Relaxed structures from a DFT study of Ir substituting for Al at the asymmetric 52.2° grain boundary (3 -4 0)/(2 -11 10) (Σ75) in CsCl-type IrAl

They can include metastable forms and reference structures, such as a clean host or a free molecule. Learned potentials proposed many of the starting structures, and made any amorphous part.

A form of the boundary (Al145Ir177), relaxed in r2SCAN:
322
Lattice="8.9808 0 -0.0028 -2.9936 14.968 -0.0046 -2.1311 -6.9102 32.9393" pbc="T T T"
Ir 4.49 0 0
Ir -1.496 14.964 0.007
Al -0.011 12.89 0.323
Al 2.976 12.892 0.316
Al 5.979 12.89 0.322
Ir -1.513 10.782 0.603
Ir 1.477 10.783 0.592
Ir 4.478 10.783 0.601
Al -0.016 8.678 0.88
Al 2.985 8.678 0.881
Al 5.986 8.678 0.881
Ir 1.5 6.583 1.186
Ir 4.501 6.584 1.188
Ir 7.49 6.586 1.194
Al 0.017 4.481 1.489
Al 3.013 4.477 1.484
Al 6.007 4.486 1.497
Ir 1.516 2.375 1.764
Ir 4.51 2.384 1.777
Ir 7.496 2.391 1.761
Al -0.014 0.296 2.147
Al 3.001 0.293 2.171
Al 5.995 0.298 2.152
Ir -1.509 13.17 2.419
Ir 1.48 13.177 2.401
Ir 4.475 13.175 2.389
Al -0.029 11.084 2.702
Al 2.961 11.083 2.679
Al 5.979 11.082 2.714
Ir 1.467 8.969 2.932
Ir 4.486 8.961 2.94
Ir -1.513 8.968 2.96
Al 0.009 6.864 3.329
Al 3.006 6.857 3.294
Al 5.993 6.871 3.342
Ir 1.532 4.764 3.521
Ir 4.514 4.784 3.545
Ir 7.515 4.792 3.539
Al 0.037 2.653 3.845
Al 3.044 2.662 3.882
Al 6.019 2.666 3.879
Ir 1.495 0.587 4.212
Ir 4.502 0.597 4.232
Ir 7.472 0.614 4.226
Al -3.046 13.504 4.539
Al 2.972 13.502 4.54
Al -0.031 13.489 4.644
Ir 1.445 11.38 4.734
Ir 4.441 11.357 4.705
Ir -1.522 11.365 4.796
Al 2.953 9.233 4.935
Al 5.976 9.243 5.076
Al -0.081 9.257 5.066
Ir 1.521 7.142 5.313
Ir 4.486 7.15 5.374
Ir -1.494 7.173 5.381
Al 0.1 5.102 5.705
Al 3.06 5.056 5.678
Al 6.035 5.079 5.694
Ir 1.555 2.994 5.85
Ir 7.606 3.041 5.845
Ir 4.591 2.959 5.898
Al 2.917 0.848 6.417
Ir 7.415 -1.269 6.565
Ir 1.313 -1.197 6.632
Ir 4.514 -1.087 6.63
Al 5.83 11.585 6.787
Ir 1.503 9.43 6.925
Ir 4.316 9.515 6.95
Al 2.782 11.687 6.939
Ir 6.189 1.035 7.016
Al -0.229 0.884 7.134
Ir 0.086 11.757 7.12
Ir -1.575 9.478 7.162
Ir 1.701 5.332 7.717
Ir -1.363 5.46 7.692
Al 0.341 7.426 7.718
Al 5.872 7.375 7.664
Ir 4.562 5.211 7.773
Al 3.021 3.001 7.924
Al 6.361 3.36 7.969
Ir 0.199 3.153 8.129
Ir 3.167 7.543 8.411
Ir 4.128 0.655 8.785
Ir 4.323 11.988 8.837
Ir -1.939 11.846 8.866
Al 2.381 -1.076 8.988
Al 6.329 -0.442 9.046
Al 5.404 9.68 9.035
Al 0.042 10.273 9.028
Ir 2.565 10.076 9.16
Ir 1.608 12.718 9.233
Ir 1.449 1.239 9.312
Ir -0.249 -0.758 9.426
Ir -1.23 7.535 9.593
Ir 7.386 1.868 9.716
Ir 4.727 3.039 9.708
Al -0.332 4.627 10.008
Ir 2.046 3.756 10.054
Al 3.685 5.66 10.141
Ir 6.262 5.178 10.203
Ir 1.272 6.479 10.468
Ir 5.34 7.702 10.72
Ir -1.959 9.83 10.738
Al 2.944 8.347 10.797
Ir 0.509 9.064 11.049
Ir 4.403 10.484 11.209
Al 1.96 11.196 11.233
Ir -0.437 11.949 11.248
Al -2.992 12.47 11.198
Al 3.992 -0.884 11.286
Ir 6.475 -1.71 11.392
Al 2.916 1.803 11.479
Ir 1.45 -0.294 11.583
Al -1.044 0.373 11.605
Ir 5.405 1.145 11.663
Al 6.849 3.268 11.847
Ir 0.349 2.517 11.915
Ir 4.346 3.969 12.197
Al 1.829 4.682 12.3
Ir -0.648 5.355 12.419
Al 5.882 6.029 12.528
Ir 3.39 6.701 12.674
Al 0.902 7.371 12.783
Ir -1.571 8.106 12.839
Al 4.938 8.789 12.953
Ir 2.438 9.493 13.132
Al -0.068 10.234 13.131
Ir -2.54 10.899 13.236
Al 3.937 11.623 13.345
Ir 4.451 -2.627 13.427
Al 1.948 -1.954 13.439
Ir -0.554 -1.271 13.571
Al 5.921 -0.534 13.576
Ir 3.425 0.157 13.712
Al 0.929 0.859 13.766
Ir -1.584 1.539 13.926
Al 4.902 2.225 13.961
Ir 2.402 2.935 14.135
Al -0.102 3.62 14.177
Ir 6.39 4.31 14.377
Al 3.903 4.999 14.494
Ir 1.4 5.71 14.635
Al -1.098 6.418 14.706
Ir 5.396 7.097 14.848
Al 2.917 7.793 14.941
Ir 0.425 8.499 15.054
Al -2.057 9.184 15.081
Ir 4.428 9.898 15.241
Al 1.929 10.615 15.307
Ir -0.556 11.311 15.39
Al -0.064 -2.966 15.456
Ir 6.409 -2.246 15.579
Al 3.92 -1.53 15.631
Ir 1.426 -0.851 15.722
Al -1.071 -0.15 15.798
Ir 5.423 0.55 15.915
Al 2.93 1.241 15.988
Ir 0.43 1.943 16.113
Al -2.069 2.64 16.233
Ir 4.418 3.325 16.363
Al 1.923 4.023 16.468
Ir -0.573 4.721 16.573
Al 5.915 5.406 16.703
Ir 3.416 6.102 16.823
Al 0.916 6.805 16.949
Ir -1.577 7.496 17.021
Al 4.917 8.196 17.138
Ir 2.42 8.897 17.214
Al -0.074 9.575 17.305
Ir -2.563 10.292 17.357
Ir 4.402 -3.265 17.546
Al 3.91 11.012 17.48
Al 1.917 -2.569 17.629
Ir -0.582 -1.853 17.695
Al 5.903 -1.139 17.855
Ir 3.421 -0.454 17.882
Al 0.929 0.252 17.995
Ir -1.55 0.948 18.088
Al 4.944 1.628 18.23
Ir 2.445 2.335 18.301
Al -0.057 3.046 18.442
Ir -2.544 3.735 18.559
Al 3.948 4.426 18.759
Ir 1.444 5.111 18.801
Al -1.056 5.82 18.975
Ir 5.43 6.506 19.01
Al 2.917 7.187 19.17
Ir 0.421 7.889 19.224
Al -2.075 8.579 19.36
Ir 4.4 9.317 19.365
Al 1.898 9.999 19.497
Ir -0.605 10.672 19.509
Al -0.091 -3.578 19.591
Ir 6.385 -2.853 19.7
Al 3.914 -2.188 19.805
Ir 1.408 -1.447 19.804
Al -1.092 -0.744 19.983
Ir 5.416 -0.06 20.097
Al 2.944 0.674 20.153
Ir 0.456 1.345 20.262
Al -2.036 2.016 20.408
Ir 4.493 2.69 20.517
Al 2.017 3.363 20.636
Ir -0.5 4.076 20.739
Ir 3.497 5.528 21.021
Al -3.004 4.778 21.089
Ir -1.559 6.901 21.273
Al 4.89 7.673 21.331
Ir 2.396 8.34 21.353
Al 0.93 6.243 21.457
Ir -2.629 9.755 21.544
Al -0.146 8.93 21.65
Al 6.838 -4.424 21.738
Ir 4.283 -3.903 21.688
Al 1.886 -3.15 21.703
Ir -0.557 -2.439 21.727
Ir 3.336 -1.018 21.887
Al 0.902 -0.301 22.139
Ir 5.804 -1.784 22.198
Ir -1.494 0.344 22.216
Ir 2.574 1.566 22.468
Ir -2.416 2.868 22.733
Al 0.161 2.386 22.795
Al 4.178 3.418 22.928
Ir 1.799 4.289 22.882
Ir -0.881 5.007 23.228
Ir -3.54 6.178 23.22
Ir 5.076 0.511 23.343
Ir 4.095 8.803 23.51
Ir 2.397 6.807 23.624
Ir 2.238 -4.672 23.704
Ir 1.281 -2.031 23.776
Al 3.803 -2.227 23.908
Al -1.558 -1.634 23.901
Al -2.483 8.488 23.89
Al 1.465 9.122 23.948
Ir -0.477 -3.943 24.099
Ir 5.785 -3.8 24.07
Ir -0.282 7.39 24.151
Ir 0.679 0.502 24.525
Ir 3.647 4.893 24.807
Al -2.515 4.685 24.967
Al 0.825 5.045 25.012
Al 3.505 0.62 25.218
Ir 5.208 2.585 25.244
Ir 2.144 2.714 25.219
Ir -0.716 2.835 25.163
Al -2.026 0.67 25.272
Ir 3.76 -3.711 25.817
Ir 5.421 -1.433 25.774
Al 4.075 7.162 25.802
Ir -2.343 7.011 25.92
Al 1.064 -3.642 25.997
Ir -0.47 -1.47 25.986
Ir 2.343 -1.384 26.011
Al -1.984 -3.539 26.149
Ir -0.668 9.133 26.306
Ir 2.532 9.243 26.304
Ir -3.569 9.314 26.371
Al 0.929 7.197 26.519
Ir -0.745 5.087 27.038
Ir -3.76 5.005 27.091
Ir 2.291 5.052 27.086
Al 3.746 2.943 27.231
Al -2.189 2.967 27.242
Al 0.786 2.99 27.258
Ir -0.641 0.896 27.562
Ir 2.324 0.903 27.623
Ir 5.34 0.872 27.555
Al -2.13 -1.197 27.86
Al 3.927 -1.212 27.87
Al 0.892 -1.187 28.001
Ir 5.368 -3.32 28.14
Ir -0.595 -3.311 28.231
Ir 2.401 -3.335 28.202
Al 3.877 -5.444 28.292
Al 0.874 -5.456 28.396
Al 6.892 -5.459 28.397
Ir -3.627 7.431 28.71
Ir -0.656 7.449 28.704
Ir 2.351 7.459 28.724
Al -2.173 5.38 29.058
Al 0.802 5.384 29.054
Al 3.809 5.393 29.091
Ir -3.669 3.254 29.397
Ir -0.668 3.262 29.391
Ir 2.313 3.281 29.415
Al -2.147 1.175 29.594
Al 0.84 1.188 29.642
Al 3.837 1.182 29.607
Ir -0.64 -0.916 29.996
Ir 2.379 -0.923 30.004
Ir 5.359 -0.923 29.976
Al -2.133 -3.036 30.222
Al 3.875 -3.039 30.234
Al 0.885 -3.038 30.257
Ir -0.629 -5.129 30.547
Ir 2.366 -5.131 30.535
Ir 5.355 -5.125 30.517
Al -2.149 7.747 30.784
Al 3.86 7.749 30.789
Al 0.845 7.752 30.765
Ir -3.651 5.655 31.175
Ir -0.664 5.662 31.159
Ir 2.33 5.671 31.172
Al -2.161 3.56 31.439
Al 3.829 3.565 31.447
Al 0.833 3.568 31.452
Ir -3.644 1.46 31.742
Ir -0.655 1.461 31.748
Ir 2.346 1.463 31.75
Al -2.14 -0.632 32.055
Al 0.861 -0.632 32.055
Al 3.862 -0.633 32.057
Ir -0.632 -2.738 32.335
Ir 2.369 -2.738 32.344
Ir 5.358 -2.736 32.333
Al -2.133 -4.845 32.614
Al 0.87 -4.847 32.62
Al 3.856 -4.845 32.613
Ir 2.348 8.05 32.924

A form of the boundary (Al145Ir177), relaxed in r2SCAN:
322
Lattice="8.9808 0 -0.0065 -2.9936 14.968 0.0129 -2.1559 -6.7121 32.9837" pbc="T T T"
Ir 4.49 0 0
Ir 7.477 0.002 0.001
Al -0.004 12.885 0.333
Al 2.971 12.888 0.333
Al 5.984 12.885 0.339
Ir -1.509 10.779 0.608
Ir 1.479 10.782 0.597
Ir 4.479 10.784 0.609
Al -0.017 8.676 0.879
Al 2.988 8.675 0.884
Al 5.988 8.678 0.888
Ir 1.499 6.583 1.174
Ir 4.5 6.575 1.2
Ir 7.488 6.588 1.195
Al 0.012 4.488 1.482
Al 3.008 4.483 1.488
Al 6.002 4.485 1.494
Ir 1.516 2.381 1.746
Ir 4.504 2.387 1.769
Ir 7.491 2.387 1.753
Al 0.014 0.289 2.104
Al 5.977 0.296 2.144
Al 3 0.289 2.153
Ir -1.496 13.17 2.419
Ir 1.476 13.181 2.423
Ir 4.472 13.179 2.4
Al -0.033 11.081 2.711
Al 2.963 11.082 2.681
Al 5.981 11.084 2.726
Ir 1.472 8.954 2.918
Ir 4.494 8.965 2.945
Ir -1.509 8.967 2.97
Al 0.005 6.875 3.333
Al 3.003 6.859 3.3
Al 5.995 6.876 3.345
Ir 1.517 4.791 3.517
Ir 7.497 4.796 3.541
Ir 4.517 4.767 3.568
Al 0.028 2.677 3.806
Al 3.044 2.661 3.867
Al 6.022 2.681 3.878
Ir 1.499 0.597 4.194
Ir 4.519 0.589 4.23
Ir 7.518 0.604 4.169
Al -3.032 13.471 4.506
Al 2.952 13.468 4.597
Ir 1.442 11.307 4.705
Ir 4.425 11.368 4.731
Ir -1.533 11.36 4.8
Al 0.048 13.502 4.803
Al 2.953 9.227 4.926
Al -0.091 9.264 5.1
Al 5.992 9.258 5.097
Ir 1.51 7.166 5.331
Ir -1.495 7.185 5.4
Ir 4.5 7.15 5.356
Al 0.068 5.148 5.714
Al 3.039 5.108 5.698
Al 6.025 5.098 5.721
Ir 1.517 3.057 5.784
Ir 4.567 2.955 5.934
Ir 7.614 3.044 5.864
Al 6.18 0.979 6.315
Ir 1.258 -1.306 6.624
Ir 7.502 -1.167 6.592
Ir 2.814 0.893 6.6
Al 0.097 0.961 6.662
Ir 4.701 -0.973 6.847
Al 5.813 11.541 6.85
Ir 1.53 9.47 6.939
Ir 4.313 9.459 6.944
Al 2.865 11.729 6.96
Ir 0.196 11.848 7.075
Ir -1.555 9.525 7.221
Ir 1.627 5.324 7.744
Ir -1.39 5.489 7.729
Al 5.875 7.424 7.728
Ir 4.522 5.271 7.758
Al 0.358 7.477 7.775
Al 2.892 3.059 7.923
Al 6.348 3.356 7.966
Ir 0.163 3.06 8.147
Ir 4.738 1.259 8.346
Ir 3.118 7.572 8.434
Ir 2.661 -0.49 8.762
Ir -1.835 12.157 8.844
Ir -0.067 -0.436 8.956
Al 5.357 9.872 9.027
Al 0.087 10.431 9.028
Ir 4.371 12.26 8.965
Al 6.392 -0.339 9.121
Ir 2.663 10.191 9.144
Ir 1.635 12.736 9.246
Ir -1.235 7.582 9.631
Al 1.126 1.526 9.739
Ir 4.652 3.266 9.776
Ir 7.263 2.104 9.892
Al -0.297 4.599 10.031
Ir 2.121 3.792 10.138
Ir 6.295 5.25 10.247
Al 3.708 5.81 10.179
Ir 1.25 6.539 10.481
Ir 5.338 7.819 10.728
Ir -1.96 9.951 10.675
Al 2.93 8.449 10.8
Ir 0.506 9.161 11.028
Al 3.951 -0.712 11.134
Al -3.023 12.666 11.074
Ir 4.414 10.613 11.234
Al 1.95 11.265 11.26
Ir -0.443 12.045 11.26
Ir 6.395 -1.616 11.436
Ir 1.464 -0.2 11.519
Al -1.054 0.425 11.55
Ir 5.365 1.267 11.753
Al 2.921 1.976 11.781
Ir 0.321 2.639 12.005
Al 6.813 3.399 11.988
Ir 4.326 4.122 12.274
Al 1.802 4.806 12.346
Ir -0.658 5.463 12.45
Al 5.878 6.168 12.55
Ir 3.377 6.825 12.7
Al 0.888 7.487 12.789
Ir -1.58 8.238 12.828
Al 4.925 8.914 12.97
Ir 2.423 9.6 13.145
Al -0.082 10.349 13.129
Ir -2.552 11.033 13.217
Al 1.928 -1.848 13.443
Al 3.916 11.738 13.371
Ir 4.416 -2.524 13.466
Ir -0.57 -1.149 13.553
Al 5.892 -0.424 13.605
Ir 3.393 0.25 13.743
Al 0.909 0.943 13.784
Ir -1.592 1.648 13.969
Al 4.89 2.333 14.017
Ir 2.378 3.052 14.186
Al -0.13 3.751 14.251
Ir 6.363 4.441 14.417
Al 3.877 5.139 14.549
Ir 1.38 5.838 14.663
Al -1.119 6.551 14.717
Ir 5.381 7.231 14.87
Al 2.897 7.921 14.966
Ir 0.405 8.624 15.066
Al -2.078 9.321 15.079
Ir 4.406 10.019 15.263
Al 1.908 10.737 15.325
Ir -0.585 11.422 15.413
Al -0.082 -2.851 15.46
Ir 6.399 -2.131 15.605
Al 3.902 -1.429 15.667
Ir 1.405 -0.747 15.741
Al -1.087 -0.048 15.816
Ir 5.401 0.651 15.951
Al 2.914 1.34 16.017
Ir 0.417 2.047 16.144
Al -2.085 2.744 16.253
Ir 4.402 3.435 16.392
Al 1.904 4.14 16.493
Ir -0.594 4.845 16.595
Al 5.893 5.536 16.733
Ir 3.39 6.232 16.842
Al 0.893 6.939 16.97
Ir -1.594 7.628 17.036
Al 4.895 8.327 17.171
Ir 2.402 9.026 17.246
Al -0.095 9.709 17.32
Ir -2.592 10.411 17.382
Al 3.89 11.131 17.527
Ir 4.392 -3.143 17.574
Al 1.9 -2.457 17.662
Ir -0.599 -1.74 17.724
Al 5.886 -1.042 17.908
Ir 3.402 -0.345 17.921
Al 0.91 0.358 18.021
Ir -1.573 1.049 18.117
Al 4.926 1.728 18.27
Ir 2.428 2.441 18.324
Al -0.069 3.14 18.438
Ir -2.555 3.839 18.57
Al 3.937 4.529 18.736
Ir 1.43 5.228 18.801
Al -1.082 5.946 18.97
Ir 5.399 6.631 19.018
Al 2.899 7.336 19.203
Ir 0.415 8.03 19.244
Al -2.085 8.704 19.381
Ir 4.378 9.429 19.434
Al 1.879 10.128 19.544
Ir -0.609 10.803 19.521
Al -0.108 -3.459 19.616
Ir 6.359 -2.753 19.77
Ir 1.384 -1.32 19.842
Al 3.889 -2.069 19.858
Al -1.118 -0.634 20.017
Ir 5.387 0.042 20.159
Al 2.92 0.792 20.198
Ir 0.431 1.454 20.287
Al -2.07 2.111 20.437
Ir 4.465 2.817 20.537
Al 2.005 3.473 20.641
Ir -0.518 4.157 20.713
Al -3.005 4.88 20.999
Ir 3.487 5.641 20.982
Al 0.886 6.304 21.206
Ir -1.558 7.013 21.234
Al 4.861 7.854 21.437
Ir 2.344 8.48 21.468
Ir -2.588 9.896 21.551
Ir 4.25 -3.766 21.727
Al 1.858 -2.985 21.727
Ir -0.606 -2.333 21.753
Al 6.831 -4.387 21.913
Al -0.143 8.992 21.853
Ir 3.302 -0.881 21.959
Al 0.877 -0.17 22.187
Ir 5.768 -1.672 22.312
Ir -1.531 0.461 22.259
Ir 2.557 1.74 22.506
Ir -2.488 3.029 22.74
Al 0.099 2.47 22.808
Ir 1.686 4.487 22.849
Al 4.104 3.68 22.956
Ir -3.456 6.176 23.095
Ir -0.845 5.013 23.211
Al 2.682 6.753 23.248
Ir 5.043 0.698 23.356
Ir 2.172 -4.456 23.741
Ir 1.145 -1.911 23.843
Al -2.585 8.618 23.866
Ir -0.563 -3.981 24.022
Al 3.721 -2.152 23.959
Al -1.549 -1.593 23.96
Ir 3.874 8.715 24.031
Ir 5.643 -3.878 24.143
Ir 1.147 8.769 24.225
Ir 0.69 0.708 24.553
Ir -0.93 7.021 24.641
Ir 3.644 5.22 24.84
Al -2.54 4.923 25.021
Al 0.915 5.221 25.064
Al 3.45 0.803 25.212
Ir -0.715 3.009 25.229
Ir 2.181 2.955 25.243
Al -2.067 0.855 25.259
Ir 5.197 2.79 25.258
Ir 5.363 -1.245 25.766
Ir 3.612 -3.569 25.912
Al 0.943 -3.449 26.027
Ir -0.505 -1.179 26.042
Ir 2.278 -1.191 26.048
Al -2.005 -3.262 26.137
Ir -0.894 9.252 26.14
Al 3.711 7.318 26.325
Ir 0.993 7.386 26.387
Ir -3.694 9.447 26.395
Ir 2.55 9.585 26.363
Al -2.373 7.3 26.672
Ir -3.807 5.236 27.123
Ir -0.76 5.324 27.053
Ir 2.291 5.223 27.202
Al 3.739 3.132 27.273
Al -2.217 3.182 27.266
Al 0.769 3.171 27.289
Ir -0.692 1.129 27.631
Ir 5.302 1.095 27.587
Ir 2.298 1.114 27.656
Al -2.184 -0.978 27.89
Al 3.898 -0.985 27.887
Al 0.855 -0.948 28.061
Al 3.759 -5.223 28.184
Ir 5.341 -3.08 28.187
Ir -0.617 -3.089 28.256
Ir 2.365 -3.028 28.282
Al 0.856 -5.188 28.39
Al 6.84 -5.192 28.481
Ir -3.711 7.676 28.818
Ir -0.712 7.69 28.757
Ir 2.308 7.682 28.792
Al -2.215 5.599 29.109
Al 0.764 5.618 29.12
Al 3.78 5.602 29.181
Ir -3.69 3.483 29.446
Ir -0.71 3.513 29.419
Ir 2.291 3.488 29.47
Al -2.187 1.404 29.642
Al 0.805 1.42 29.687
Al 3.803 1.405 29.654
Ir -0.686 -0.685 30.042
Ir 5.317 -0.688 30.017
Ir 2.336 -0.674 30.069
Al -2.174 -2.804 30.261
Al 0.844 -2.803 30.306
Al 3.84 -2.802 30.276
Ir -0.665 -4.899 30.587
Ir 2.332 -4.901 30.564
Ir 5.304 -4.89 30.568
Al -2.169 7.984 30.843
Al 0.808 7.99 30.834
Al 3.793 7.99 30.883
Ir -3.684 5.892 31.233
Ir -0.696 5.892 31.218
Ir 2.292 5.898 31.241
Al -2.194 3.795 31.493
Al 0.8 3.796 31.499
Al 3.795 3.792 31.504
Ir -3.68 1.692 31.792
Ir -0.692 1.704 31.787
Ir 2.309 1.697 31.813
Al -2.181 -0.398 32.099
Al 0.82 -0.396 32.103
Al 3.824 -0.396 32.108
Ir -0.672 -2.504 32.378
Ir 2.329 -2.503 32.39
Ir 5.316 -2.499 32.379
Al -2.176 -4.605 32.648
Al 0.837 -4.608 32.654
Al 3.812 -4.606 32.654
Ir -0.676 -6.691 32.973
